Relaxed structures from a DFT study of gaseous Si(CF3)F2; name: difluoro(trifluoromethyl)silicon

They can include metastable forms and fragments. An ion may have rearranged or come apart. Learned potentials proposed many of the starting structures.

The neutral form of Si(CF3)F2 (1 C, 5 F and 1 Si atoms, doublet), relaxed in ωB97X-D3(BJ):
7
pbc="F F F"
Si 0.398 1.044 0.496
F -0.004 -0.354 -1.827
C 0.073 -0.599 -0.506
F 1.065 -1.489 -0.312
F -1.079 -1.185 -0.132
F -0.878 1.961 0.253
F 0.425 0.622 2.028

The cation of Si(CF3)F2 (1 C, 5 F and 1 Si atoms, charge +1, singlet), relaxed in ωB97X-D3(BJ):
7
pbc="F F F"
Si -0.194 0.745 0.744
F 0.424 -0.002 -1.755
C 0.175 -0.625 -0.62
F 1.209 -1.336 -0.227
F -0.908 -1.376 -0.722
F -1.214 1.857 0.474
F 0.508 0.738 2.107

The anion of Si(CF3)F2 (1 C, 5 F and 1 Si atoms, charge -1, singlet), relaxed in ωB97X-D3(BJ):
7
pbc="F F F"
Si 0.545 1.199 0.467
F -0.007 -0.389 -1.828
C 0.101 -0.539 -0.465
F 1.085 -1.487 -0.302
F -1.052 -1.173 -0.096
F -0.984 1.832 0.23
F 0.312 0.557 1.993
